Relaxed surfaces of Nb3Ga7O2Li2 (Pmma)

Miller indices refer to the conventional cell with roughly a = 3.8 Å, b = 3.8 Å, c = 25.1 Å. A slab's termination, or an adsorbate's site, needn't be the most stable one. Unless it was free, the lattice is the bulk crystal's, which may come from another functional.

A (001) slab (14 Ga, 4 Li, 6 Nb and 4 O atoms), relaxed in r2SCAN:
28
Lattice="3.8528 0 0 0 3.8488 0 0 0 39.4472" pbc="T T F"
Li 1.926 2.887 7.438
Li 0 0.962 7.511
O 1.926 0.962 7.834
O 0 2.887 7.839
Ga 1.926 0.962 9.624
Ga 0 2.887 9.633
Nb 0 0.962 11.535
Ga 1.926 2.887 12.08
Ga 0 2.887 13.84
Nb 1.926 0.962 14.196
Ga 0 0.962 16.319
Ga 1.926 2.887 16.315
Nb 0 2.887 18.504
Ga 1.926 0.962 18.784
Ga 1.926 2.887 20.663
Nb 0 0.962 20.943
Ga 1.926 0.962 23.133
Ga 0 2.887 23.129
Nb 1.926 2.887 25.251
Ga 0 0.962 25.607
Ga 1.926 0.962 27.367
Nb 0 2.887 27.912
Ga 0 0.962 29.814
Ga 1.926 2.887 29.823
O 0 0.962 31.608
O 1.926 2.887 31.613
Li 0 2.887 31.936
Li 1.926 0.962 32.009
